Relaxed structures from a DFT study of Se on Si's site at the quadruple Shockley stacking fault (4,4) on (0001) in SiC (P63mc); 4H polytype

They can include metastable forms, forms that only their symmetry keeps from distorting, and reference structures, such as a clean host or a free molecule. Many lattices were held, and may come from another functional. Learned potentials proposed many of the starting structures, and made any amorphous part.

A periodic cell with the fault and a point defect at one site (144 C, 1 Se and 143 Si atoms), relaxed in r2SCAN:
288
Lattice="9.2277 -5.3276 0 0 10.6552 0 0 0 30.1986" pbc="T T T"
Si 7.689 -2.665 -0.001
Si 3.075 -0.001 -0.001
Si 6.151 -0.001 -0.001
Si 9.227 -0.001 -0.001
Si 1.537 2.663 -0.001
Si 4.613 2.663 -0.001
Si 7.689 2.663 -0.001
Si 3.075 5.326 -0.001
Si 6.151 5.326 -0.001
Si 9.227 5.326 -0.001
Si 1.537 7.99 -0.001
Si 4.613 7.99 -0.001
C 7.689 -2.665 1.891
C 3.075 -0.001 1.892
C 6.151 -0.001 1.891
C 1.537 2.663 1.892
C 4.613 2.663 1.891
C 7.689 2.663 1.891
C -0.001 5.327 1.89
C 3.075 5.326 1.891
C 6.151 5.326 1.89
C 9.227 5.326 1.892
C 1.537 7.99 1.891
C 4.613 7.99 1.89
Si 9.227 -3.553 2.511
Si 4.614 -0.889 2.51
Si 7.689 -0.888 2.51
Si 3.075 1.775 2.511
Si 6.151 1.774 2.51
Si 9.226 1.774 2.51
Si 1.537 4.439 2.51
Si 4.613 4.439 2.51
Si 7.688 4.438 2.51
Si 3.076 7.102 2.51
Si 6.151 7.102 2.51
Si 1.537 9.766 2.511
C 9.226 -3.552 4.397
C 4.614 -0.89 4.397
C 7.689 -0.888 4.396
C 3.076 1.775 4.397
C 6.152 1.774 4.397
C 9.226 1.775 4.396
C 1.537 4.441 4.397
C 4.613 4.439 4.397
C 7.687 4.438 4.397
C 3.076 7.102 4.396
C 6.15 7.101 4.396
C 1.537 9.766 4.397
Si 6.154 -1.779 5.023
Si 9.226 -1.775 5.023
Si 1.537 0.887 5.022
Si 4.615 0.886 5.023
Si 7.689 0.887 5.027
Si 6.148 3.549 5.024
Si 9.225 3.55 5.023
Si 3.075 3.553 5.023
Si 1.537 6.218 5.023
Si 4.613 6.214 5.027
Si 7.687 6.214 5.023
Si 3.076 8.877 5.023
C 3.078 -1.778 6.914
C 6.157 -1.781 6.914
C 1.537 0.887 6.914
C 4.616 0.885 6.914
C 7.688 0.887 6.922
C 6.144 3.547 6.915
C 9.223 3.55 6.914
C 0 3.555 6.914
C 3.074 3.555 6.914
C 1.537 6.223 6.914
C 4.613 6.215 6.922
C 7.686 6.213 6.914
Si 9.222 -3.55 7.526
Si 4.622 -0.894 7.527
Si 7.69 -0.889 7.544
Si 3.079 1.777 7.526
Si 6.15 1.774 7.544
Si 9.226 1.777 7.544
Si 1.537 4.45 7.527
Si 4.611 4.439 7.544
Si 7.68 4.434 7.528
Si 3.075 7.104 7.544
Si 6.152 7.102 7.544
Si 1.537 9.762 7.526
C 9.221 -3.55 9.411
C 4.628 -0.897 9.407
C 7.69 -0.889 9.435
C 3.079 1.778 9.411
C 6.149 1.774 9.436
C 9.226 1.777 9.435
C 4.611 4.439 9.436
C 7.674 4.431 9.409
C 1.537 4.457 9.408
C 3.075 7.105 9.435
C 6.151 7.102 9.435
C 1.537 9.761 9.412
Si 3.089 -0.009 9.989
Si 1.536 2.68 9.989
Si 9.213 5.319 9.991
Si 4.614 -2.664 10.06
Si 7.688 -2.664 10.059
Si 6.151 -0.002 10.06
Si 9.227 0 10.06
Si 4.613 2.664 10.059
Si 7.687 2.663 10.06
Si 3.074 5.329 10.06
Si 6.15 5.326 10.06
Si 1.536 7.99 10.059
C 3.151 -0.046 11.85
C 1.535 2.753 11.85
C 9.153 5.284 11.854
C 4.615 -2.663 11.953
C 7.689 -2.665 11.954
C 6.15 -0.004 11.953
C 4.61 2.663 11.954
C 7.685 2.665 11.953
C 0 5.329 11.953
C 3.072 5.329 11.953
C 6.15 5.324 11.953
C 1.536 7.992 11.954
Se 1.539 0.889 12.493
Si 6.148 -1.776 12.598
Si 9.204 -1.763 12.6
Si 4.634 0.899 12.6
Si 7.687 0.887 12.593
Si 9.225 3.526 12.601
Si 3.095 3.565 12.6
Si 6.151 3.552 12.598
Si 1.536 6.213 12.598
Si 4.612 6.215 12.593
Si 7.667 6.227 12.601
Si 3.075 8.853 12.6
C 7.697 -4.44 14.481
C 3.066 -1.768 14.48
C 6.147 -1.777 14.48
C 4.598 0.888 14.48
C 7.686 0.886 14.474
C 0.001 3.54 14.48
C 3.068 3.539 14.48
C 6.15 3.551 14.48
C 1.535 6.213 14.48
C 4.611 6.214 14.474
C 0.003 8.887 14.481
C 1.532 0.885 14.982
Si 4.606 -0.887 15.125
Si 7.689 -0.89 15.119
Si 6.146 1.773 15.118
Si 9.224 1.776 15.119
Si 1.534 4.433 15.125
Si 4.608 4.437 15.118
Si 7.691 4.441 15.125
Si 3.073 7.104 15.119
Si 6.15 7.101 15.119
Si 9.221 -3.552 15.202
Si 3.074 1.775 15.202
Si 1.534 9.763 15.202
C 4.604 -0.886 17.017
C 7.681 -0.883 17.008
C 6.156 1.775 17.007
C 9.221 1.766 17.008
C 1.534 4.43 17.016
C 4.616 4.444 17.007
C 7.693 4.441 17.017
C 3.075 7.094 17.008
C 6.14 7.103 17.008
C 9.168 -3.521 17.079
C 3.127 1.806 17.078
C 1.535 9.701 17.079
Si 6.145 -1.776 17.636
Si 1.534 0.886 17.56
Si 7.686 0.886 17.636
Si 6.151 3.551 17.636
Si 1.535 6.21 17.637
Si 4.611 6.214 17.636
Si 9.211 -1.768 17.665
Si 4.625 0.893 17.664
Si 9.223 3.533 17.665
Si 3.086 3.559 17.664
Si 7.671 6.221 17.664
Si 3.074 8.861 17.665
C 6.152 -1.78 19.523
C 9.225 -1.767 19.541
C 1.535 0.886 19.501
C 4.62 0.88 19.541
C 7.686 0.886 19.524
C 6.145 3.548 19.523
C 9.215 3.544 19.541
C 3.072 3.561 19.541
C 1.535 6.217 19.523
C 4.611 6.213 19.524
C 7.677 6.207 19.541
C 3.083 8.872 19.542
Si 0.003 0.001 20.144
Si 3.067 0.001 20.145
Si 1.535 2.655 20.144
Si 7.688 -2.667 20.153
Si 6.152 -0.006 20.156
Si 9.226 0.003 20.157
Si 4.609 2.661 20.153
Si 7.682 2.66 20.157
Si 3.071 5.33 20.156
Si 6.145 5.322 20.157
Si 1.535 7.991 20.153
Si 4.616 7.988 20.157
C 7.687 -2.666 22.04
C 3.073 -0.002 22.036
C 6.152 -0.005 22.041
C 9.225 0.002 22.041
C 1.535 2.661 22.036
C 4.611 2.661 22.04
C 7.683 2.66 22.041
C 3.073 5.329 22.041
C 6.146 5.323 22.041
C 9.226 5.326 22.035
C 1.535 7.989 22.04
C 4.615 7.987 22.041
Si 4.611 -0.89 22.658
Si 7.689 -0.891 22.663
Si -0.001 1.773 22.659
Si 3.071 1.773 22.659
Si 6.148 1.772 22.663
Si 9.224 1.775 22.663
Si 1.535 4.437 22.658
Si 4.609 4.437 22.663
Si 7.688 4.438 22.658
Si 3.074 7.103 22.663
Si 6.15 7.1 22.663
Si 1.535 9.767 22.659
C 9.226 -3.554 24.546
C 4.612 -0.89 24.546
C 7.689 -0.89 24.548
C 3.074 1.774 24.546
C 6.149 1.773 24.548
C 9.226 1.775 24.548
C 1.536 4.438 24.546
C 4.611 4.438 24.548
C 7.688 4.438 24.546
C 3.074 7.103 24.548
C 6.151 7.101 24.548
C 1.536 9.766 24.546
Si 6.15 -1.778 25.173
Si 9.227 -1.778 25.173
Si 1.536 0.886 25.173
Si 4.611 0.886 25.173
Si 7.688 0.886 25.174
Si 3.074 3.549 25.174
Si 6.15 3.55 25.173
Si 9.226 3.551 25.173
Si 1.536 6.214 25.173
Si 4.612 6.214 25.174
Si 7.689 6.213 25.173
Si 3.074 8.878 25.173
C 6.15 -1.777 27.065
C 9.227 -1.778 27.066
C 1.537 0.886 27.065
C 4.612 0.886 27.066
C 7.688 0.886 27.066
C 3.074 3.55 27.066
C 6.151 3.55 27.065
C 9.226 3.55 27.066
C 1.537 6.214 27.065
C 4.613 6.214 27.066
C 7.689 6.214 27.066
C 3.075 8.878 27.065
Si 9.227 -3.553 27.685
Si 4.612 -0.889 27.685
Si 7.689 -0.89 27.685
Si 3.074 1.774 27.685
Si 6.15 1.774 27.685
Si 9.227 1.774 27.685
Si 1.537 4.438 27.685
Si 4.613 4.438 27.685
Si 7.689 4.438 27.685
Si 3.075 7.102 27.685
Si 6.151 7.102 27.685
Si 1.537 9.766 27.685
C 4.613 -0.889 29.571
C 7.689 -0.889 29.571
C -0.001 1.775 29.571
C 3.075 1.775 29.571
C 6.151 1.775 29.571
C 1.537 4.438 29.571
C 4.613 4.438 29.571
C 7.689 4.438 29.571
C -0.001 7.102 29.571
C 3.075 7.102 29.571
C 6.151 7.102 29.571
C 1.537 9.766 29.571

A periodic cell with the fault and a point defect at one site (144 C, 1 Se and 143 Si atoms), relaxed in r2SCAN:
288
Lattice="9.2277 -5.3276 0 0 10.6552 0 0 0 30.1986" pbc="T T T"
Si 4.615 -2.665 0.005
Si 7.69 -2.665 0.005
Si 0.001 -0.001 0.005
Si 3.077 -0.001 0.005
Si 6.152 -0.001 0.005
Si 1.539 2.663 0.005
Si 4.615 2.663 0.005
Si 7.69 2.663 0.005
Si 0.001 5.327 0.005
Si 3.077 5.327 0.005
Si 6.153 5.327 0.005
Si 1.539 7.991 0.005
C 4.615 -2.664 1.896
C 7.69 -2.664 1.896
C 0.001 -0.001 1.896
C 3.077 -0.001 1.896
C 6.153 -0.001 1.896
C 1.539 2.663 1.896
C 4.615 2.663 1.896
C 7.69 2.663 1.896
C 0.001 5.327 1.896
C 3.077 5.327 1.896
C 6.152 5.327 1.896
C 1.539 7.991 1.896
Si 6.152 -3.553 2.52
Si 1.539 -0.889 2.52
Si 4.615 -0.889 2.52
Si 7.691 -0.888 2.52
Si 0.001 1.775 2.52
Si 3.077 1.775 2.52
Si 6.153 1.775 2.52
Si 1.539 4.439 2.521
Si 4.614 4.439 2.52
Si 7.69 4.439 2.521
Si 0.001 7.103 2.52
Si 3.077 7.103 2.52
C 6.152 -3.553 4.405
C 1.539 -0.889 4.405
C 4.615 -0.889 4.405
C 7.691 -0.888 4.405
C 0.001 1.775 4.405
C 3.077 1.775 4.405
C 6.153 1.775 4.404
C 1.539 4.44 4.406
C 4.614 4.439 4.405
C 7.69 4.439 4.406
C 0 7.103 4.405
C 3.077 7.103 4.404
Si 7.69 -4.44 5.036
Si 3.078 -1.777 5.036
Si 6.153 -1.777 5.037
Si 1.539 0.887 5.036
Si 4.615 0.887 5.036
Si 7.69 0.887 5.038
Si 6.151 3.55 5.036
Si 0 3.551 5.036
Si 3.077 3.551 5.037
Si 1.539 6.217 5.036
Si 4.614 6.215 5.038
Si 0.001 8.879 5.037
C 7.69 -4.44 6.928
C 3.079 -1.778 6.926
C 6.155 -1.778 6.927
C 1.539 0.887 6.927
C 4.617 0.885 6.926
C 7.691 0.888 6.929
C 6.149 3.549 6.926
C 0 3.551 6.928
C 3.075 3.551 6.929
C 1.539 6.219 6.926
C 4.614 6.214 6.93
C 0 8.88 6.929
Si 0.001 1.775 7.548
Si 1.537 4.445 7.546
Si 7.684 4.437 7.546
Si 1.544 -0.89 7.55
Si 4.617 -0.89 7.554
Si 7.69 -0.888 7.555
Si 3.08 1.771 7.55
Si 6.152 1.774 7.555
Si 4.613 4.438 7.555
Si 0 7.105 7.555
Si 3.077 7.104 7.555
Si 6.152 7.102 7.555
C 1.544 -0.891 9.435
C 4.617 -0.89 9.433
C 7.691 -0.887 9.441
C 0.003 1.773 9.443
C 3.081 1.771 9.435
C 6.15 1.774 9.443
C 4.611 4.438 9.442
C 7.677 4.436 9.431
C 1.534 4.452 9.431
C -0.001 7.106 9.442
C 3.077 7.105 9.443
C 6.151 7.102 9.441
Si 1.555 2.674 10.017
Si -0.001 10.635 10.017
Si 4.615 -2.66 10.073
Si 7.684 -2.661 10.066
Si 3.079 -0.002 10.086
Si 6.149 -0.004 10.073
Si 9.223 0.004 10.071
Si 4.613 2.662 10.071
Si 7.687 2.662 10.069
Si 3.076 5.331 10.069
Si 6.145 5.329 10.071
Si 1.538 7.992 10.071
C 7.68 -2.659 11.948
C 3.127 -0.03 11.938
C 1.565 2.814 11.887
C 9.111 5.228 11.887
C 6.157 0.002 11.961
C 9.219 0.017 11.961
C 4.62 2.66 11.959
C 7.679 2.658 11.959
C 3.075 5.339 11.959
C 6.133 5.326 11.961
C 1.544 7.987 11.959
C 4.614 7.986 11.961
Si 3.077 -1.76 12.58
Si 6.143 -1.771 12.58
Si 9.198 -1.756 12.597
Si 4.601 0.878 12.58
Si 7.681 0.888 12.586
Si 3.122 3.577 12.585
Si 6.151 3.551 12.588
Si 1.538 6.216 12.588
Si 4.609 6.223 12.586
Si 7.657 6.231 12.597
Si 0.001 8.826 12.585
Se 1.13 1.123 12.748
C 6.154 -1.778 14.474
C 4.623 0.885 14.475
C 7.692 0.889 14.475
C 3.078 3.547 14.473
C 6.154 3.549 14.477
C 0.004 3.564 14.485
C 1.541 6.214 14.476
C 4.613 6.212 14.476
C 7.681 6.206 14.485
C 0.005 8.879 14.473
C 3.082 8.872 14.475
C 1.566 0.871 14.637
Si 9.199 -3.536 15.125
Si 4.615 -0.889 15.107
Si 7.689 -0.883 15.112
Si 3.123 1.782 15.133
Si 6.157 1.774 15.105
Si 1.539 4.443 15.113
Si 4.62 4.441 15.109
Si 7.688 4.436 15.113
Si 0.002 7.097 15.109
Si 3.08 7.099 15.105
Si 6.146 7.101 15.112
Si 1.555 9.723 15.133
C 6.15 -3.551 17.004
C 9.218 -3.546 17.018
C 4.614 -0.888 17.003
C 7.688 -0.887 17.004
C 3.082 1.78 17.016
C 6.153 1.775 17.001
C 1.54 4.438 17.005
C 4.615 4.44 17.002
C 7.692 4.438 17.005
C 0 7.102 17.002
C 3.077 7.102 17.001
C 1.537 9.76 17.016
Si 6.151 -1.776 17.629
Si 9.226 -1.773 17.634
Si 1.534 0.89 17.63
Si 4.619 0.886 17.633
Si 7.69 0.887 17.628
Si 9.225 3.547 17.635
Si 3.078 3.556 17.635
Si 6.153 3.55 17.628
Si 1.539 6.215 17.628
Si 4.614 6.216 17.628
Si 7.686 6.215 17.634
Si 3.08 8.876 17.633
C 3.077 -1.777 19.517
C 6.152 -1.776 19.516
C 1.538 0.888 19.516
C 4.616 0.887 19.517
C 7.69 0.888 19.515
C 0 3.554 19.519
C 3.077 3.553 19.519
C 6.152 3.551 19.515
C 1.538 6.216 19.515
C 4.614 6.215 19.515
C 7.688 6.214 19.519
C -0.001 8.878 19.519
Si 4.615 -2.665 20.143
Si 7.69 -2.664 20.143
Si 0 -0.001 20.143
Si 3.077 -0.001 20.143
Si 6.153 -0.001 20.143
Si 1.538 2.664 20.143
Si 4.615 2.663 20.143
Si 7.689 2.663 20.144
Si 0 5.329 20.143
Si 3.076 5.328 20.144
Si 6.151 5.326 20.144
Si 1.539 7.991 20.143
C 4.615 -2.664 22.029
C 7.69 -2.664 22.029
C 0 0 22.029
C 3.076 0 22.029
C 6.153 0 22.029
C 1.538 2.664 22.029
C 4.614 2.663 22.029
C 7.69 2.663 22.03
C 0 5.328 22.029
C 3.076 5.328 22.029
C 6.151 5.327 22.03
C 1.539 7.991 22.029
Si 6.152 -3.552 22.655
Si 1.538 -0.888 22.655
Si 4.615 -0.888 22.655
Si 7.69 -0.888 22.655
Si 0 1.776 22.655
Si 3.076 1.775 22.655
Si 6.152 1.775 22.655
Si 1.538 4.44 22.655
Si 4.614 4.439 22.655
Si 7.69 4.439 22.655
Si 0 7.103 22.655
Si 3.076 7.103 22.655
C 6.152 -3.552 24.541
C 1.538 -0.888 24.54
C 4.614 -0.888 24.54
C 7.69 -0.888 24.541
C 0 1.775 24.54
C 3.076 1.775 24.54
C 6.152 1.775 24.541
C 1.538 4.439 24.54
C 4.614 4.439 24.541
C 7.69 4.439 24.541
C 0 7.103 24.541
C 3.076 7.103 24.541
Si 7.69 -4.44 25.171
Si 3.076 -1.776 25.171
Si 6.152 -1.776 25.171
Si 1.538 0.887 25.171
Si 4.614 0.887 25.172
Si 7.69 0.887 25.172
Si 0 3.551 25.171
Si 3.076 3.551 25.171
Si 6.152 3.551 25.172
Si 1.538 6.215 25.172
Si 4.614 6.215 25.172
Si 0.001 8.879 25.172
C 7.69 -4.44 27.063
C 3.076 -1.777 27.063
C 6.152 -1.777 27.063
C 1.538 0.887 27.063
C 4.614 0.887 27.063
C 7.69 0.887 27.063
C 0 3.551 27.063
C 3.076 3.551 27.063
C 6.152 3.551 27.063
C 1.538 6.215 27.063
C 4.614 6.215 27.063
C 0.001 8.879 27.063
Si 6.152 -3.552 27.687
Si 1.538 -0.889 27.687
Si 4.614 -0.889 27.687
Si 7.69 -0.889 27.687
Si 0.001 1.775 27.687
Si 3.076 1.775 27.687
Si 6.152 1.775 27.687
Si 1.538 4.439 27.687
Si 4.614 4.439 27.687
Si 7.69 4.439 27.687
Si 0 7.103 27.687
Si 3.076 7.103 27.687
C 6.153 -3.552 29.572
C 1.539 -0.889 29.572
C 4.615 -0.889 29.572
C 7.69 -0.889 29.572
C 0.001 1.775 29.572
C 3.077 1.775 29.572
C 6.153 1.775 29.572
C 1.539 4.439 29.572
C 4.615 4.439 29.572
C 7.69 4.439 29.572
C 0.001 7.103 29.572
C 3.077 7.103 29.572

A periodic cell with the fault and a point defect at one site (144 C, 1 Se and 143 Si atoms), relaxed in r2SCAN:
288
Lattice="9.2277 -5.3276 0 0 10.6552 0 0 0 30.1986" pbc="T T T"
Si 4.614 -2.665 0.012
Si 7.69 -2.665 0.011
Si 0 -0.001 0.011
Si 3.076 -0.001 0.011
Si 6.152 -0.001 0.013
Si 1.538 2.663 0.011
Si 4.614 2.663 0.012
Si 7.69 2.663 0.011
Si 0.001 5.327 0.012
Si 3.076 5.327 0.013
Si 6.152 5.327 0.011
Si 1.538 7.991 0.011
C 4.614 -2.665 1.904
C 7.69 -2.665 1.903
C 0 -0.001 1.903
C 3.076 -0.001 1.903
C 6.152 -0.001 1.904
C 1.538 2.663 1.903
C 4.614 2.663 1.904
C 7.69 2.663 1.903
C 0 5.327 1.904
C 3.076 5.327 1.904
C 6.152 5.327 1.903
C 1.538 7.991 1.903
Si 6.152 -3.553 2.526
Si 1.538 -0.889 2.526
Si 4.614 -0.889 2.527
Si 7.69 -0.889 2.527
Si 0 1.775 2.526
Si 3.076 1.775 2.526
Si 6.152 1.775 2.527
Si 1.538 4.439 2.527
Si 4.614 4.439 2.527
Si 7.69 4.439 2.526
Si 0 7.103 2.526
Si 3.076 7.103 2.527
C 6.152 -3.553 4.412
C 1.538 -0.889 4.412
C 4.614 -0.889 4.412
C 7.69 -0.889 4.412
C 0 1.775 4.412
C 3.076 1.775 4.412
C 6.152 1.775 4.412
C 1.538 4.439 4.412
C 4.614 4.439 4.412
C 7.69 4.439 4.412
C 0 7.103 4.412
C 3.076 7.103 4.412
Si 7.69 -4.441 5.042
Si 3.076 -1.777 5.042
Si 6.152 -1.777 5.042
Si 1.538 0.887 5.042
Si 4.614 0.887 5.042
Si 7.69 0.887 5.042
Si 0 3.551 5.042
Si 3.076 3.551 5.042
Si 6.152 3.551 5.042
Si 1.538 6.215 5.042
Si 4.614 6.215 5.042
Si 0 8.878 5.042
C 6.152 -1.777 6.934
C 1.538 0.887 6.934
C 4.614 0.887 6.934
C 7.69 0.887 6.934
C 0 3.55 6.934
C 3.076 3.551 6.934
C 6.152 3.551 6.934
C 1.538 6.214 6.934
C 4.614 6.215 6.934
C 7.69 6.214 6.934
C 0 8.878 6.934
C 3.076 8.878 6.934
Si 4.614 -0.889 7.557
Si 7.69 -0.889 7.557
Si 0 1.775 7.558
Si 3.076 1.775 7.557
Si 6.152 1.775 7.557
Si 1.538 4.438 7.557
Si 4.614 4.439 7.557
Si 7.69 4.439 7.558
Si 0 7.102 7.557
Si 3.076 7.102 7.557
Si 6.152 7.102 7.557
Si 1.538 9.766 7.558
C 1.538 -0.889 9.445
C 4.614 -0.889 9.444
C 7.69 -0.889 9.444
C 0 1.775 9.445
C 3.076 1.775 9.444
C 6.152 1.775 9.444
C 1.538 4.439 9.444
C 4.614 4.439 9.444
C 7.69 4.439 9.445
C 0 7.103 9.444
C 3.076 7.103 9.444
C 6.152 7.102 9.444
Si 7.69 -2.665 10.07
Si 3.076 -0.001 10.07
Si 6.152 -0.001 10.068
Si 1.538 2.663 10.07
Si 4.614 2.663 10.069
Si 7.69 2.663 10.07
Si 0 5.327 10.069
Si 3.076 5.327 10.068
Si 6.152 5.327 10.07
Si 1.538 7.99 10.07
Si 4.614 7.99 10.069
Si 0 10.654 10.071
C 4.615 -2.665 11.955
C 7.69 -2.664 11.957
C 0 -0.001 11.959
C 3.076 -0.001 11.957
C 6.152 -0.001 11.954
C 1.538 2.663 11.957
C 4.613 2.663 11.955
C 7.69 2.663 11.957
C 0 5.328 11.955
C 3.076 5.327 11.954
C 6.152 5.327 11.957
C 1.538 7.991 11.957
Si 7.69 -4.44 12.583
Si 3.078 -1.778 12.58
Si 6.152 -1.776 12.58
Si 1.539 0.887 12.582
Si 4.615 0.887 12.58
Si 7.689 0.886 12.58
Si 6.151 3.55 12.58
Si 0 3.553 12.58
Si 3.076 3.552 12.58
Si 1.539 6.214 12.58
Si 4.613 6.214 12.58
Si 0 8.878 12.583
C 7.689 -4.439 14.471
C 3.079 -1.778 14.465
C 6.152 -1.774 14.466
C 1.54 0.888 14.471
C 4.617 0.887 14.466
C 7.688 0.886 14.466
C 6.15 3.55 14.465
C 0.001 3.554 14.465
C 3.077 3.554 14.466
C 1.54 6.213 14.466
C 4.612 6.214 14.466
C 0.001 8.877 14.471
Si 6.145 -3.548 15.093
Si 1.544 -0.892 15.095
Si 4.614 -0.888 15.1
Si 7.69 -0.889 15.1
Si 0.001 1.782 15.095
Si 3.084 1.779 15.093
Si 6.153 1.775 15.1
Si 1.539 4.439 15.1
Si 4.615 4.44 15.1
Si 7.685 4.436 15.095
Si 0.001 7.095 15.093
Si 3.076 7.103 15.1
C 6.14 -3.545 16.979
C 1.551 -0.895 16.987
C 4.614 -0.887 16.996
C 7.689 -0.889 16.996
C 0.001 1.79 16.987
C 3.089 1.782 16.979
C 6.154 1.775 16.996
C 1.54 4.438 16.996
C 4.615 4.441 16.996
C 7.678 4.432 16.987
C 0.001 7.089 16.978
C 3.075 7.103 16.996
Si 7.685 -4.437 17.582
Si 3.08 -1.778 17.62
Si 6.151 -1.775 17.618
Si 1.545 0.891 17.582
Si 4.616 0.889 17.618
Si 7.69 0.886 17.618
Si 6.149 3.549 17.62
Si 0.001 3.555 17.62
Si 3.078 3.552 17.618
Si 1.539 6.213 17.618
Si 4.613 6.216 17.618
Si 0.001 8.872 17.581
C 7.549 -4.358 19.482
C 3.073 -1.774 19.516
C 6.143 -1.768 19.509
C 4.626 0.891 19.508
C 7.688 0.876 19.509
C 1.68 0.97 19.483
C 0.001 3.547 19.516
C 3.086 3.559 19.509
C 6.157 3.554 19.516
C 1.541 6.203 19.509
C 4.603 6.219 19.509
C 0.001 8.715 19.482
Se 0.001 0 19.63
Si 4.616 -2.665 20.147
Si 6.152 0 20.142
Si 4.613 2.663 20.147
Si 0.001 5.33 20.147
Si 3.077 5.327 20.142
Si 7.676 -2.622 20.17
Si 3.121 -0.008 20.17
Si 7.662 2.63 20.17
Si 1.554 2.706 20.17
Si 6.109 5.32 20.17
Si 1.567 7.957 20.17
C 4.616 -2.665 22.032
C 7.692 -2.661 22.039
C 3.079 -0.003 22.039
C 6.153 0 22.031
C 1.537 2.667 22.039
C 4.613 2.663 22.032
C 7.687 2.663 22.039
C 0.001 5.329 22.032
C 3.077 5.327 22.032
C 6.15 5.325 22.039
C 1.542 7.991 22.039
C 0.001 0 22.111
Si 6.155 -3.553 22.661
Si 1.523 -0.879 22.662
Si 4.616 -0.891 22.666
Si 7.693 -0.886 22.667
Si 0.001 1.757 22.661
Si 3.074 1.774 22.661
Si 6.15 1.776 22.666
Si 1.537 4.442 22.667
Si 4.614 4.437 22.667
Si 7.707 4.449 22.661
Si 0.001 7.107 22.661
Si 3.079 7.104 22.666
C 6.154 -3.553 24.546
C 4.617 -0.89 24.549
C 7.691 -0.885 24.549
C 3.075 1.775 24.546
C 6.15 1.774 24.549
C 1.538 4.442 24.55
C 4.612 4.438 24.549
C 0.001 7.105 24.546
C 3.079 7.102 24.549
C 1.547 -0.893 24.556
C 0.001 1.786 24.556
C 7.682 4.435 24.556
Si 7.694 -4.442 25.178
Si 3.078 -1.777 25.183
Si 6.154 -1.777 25.179
Si 1.535 0.886 25.178
Si 4.613 0.886 25.179
Si 7.69 0.89 25.18
Si 0.001 3.553 25.183
Si 3.075 3.551 25.179
Si 6.151 3.551 25.183
Si 1.539 6.217 25.18
Si 4.616 6.214 25.179
Si 0.001 8.883 25.178
C 7.69 -4.44 27.071
C 3.08 -1.779 27.074
C 6.154 -1.777 27.071
C 1.539 0.887 27.071
C 4.613 0.886 27.071
C 7.69 0.889 27.071
C 6.149 3.549 27.074
C 0.001 3.555 27.074
C 3.075 3.551 27.071
C 1.539 6.216 27.071
C 4.615 6.214 27.071
C 0.001 8.879 27.071
Si 6.154 -3.553 27.694
Si 1.54 -0.889 27.693
Si 4.616 -0.889 27.695
Si 7.691 -0.887 27.695
Si 0.001 1.776 27.693
Si 3.076 1.775 27.694
Si 6.151 1.775 27.695
Si 1.538 4.441 27.695
Si 4.613 4.438 27.695
Si 7.69 4.439 27.693
Si 0.001 7.104 27.694
Si 3.078 7.102 27.695
C 6.152 -3.552 29.58
C 1.539 -0.889 29.579
C 4.615 -0.888 29.581
C 7.69 -0.888 29.581
C 0 1.775 29.579
C 3.077 1.775 29.58
C 6.152 1.775 29.581
C 1.539 4.439 29.581
C 4.614 4.439 29.581
C 7.69 4.439 29.579
C 0.001 7.103 29.58
C 3.077 7.102 29.581
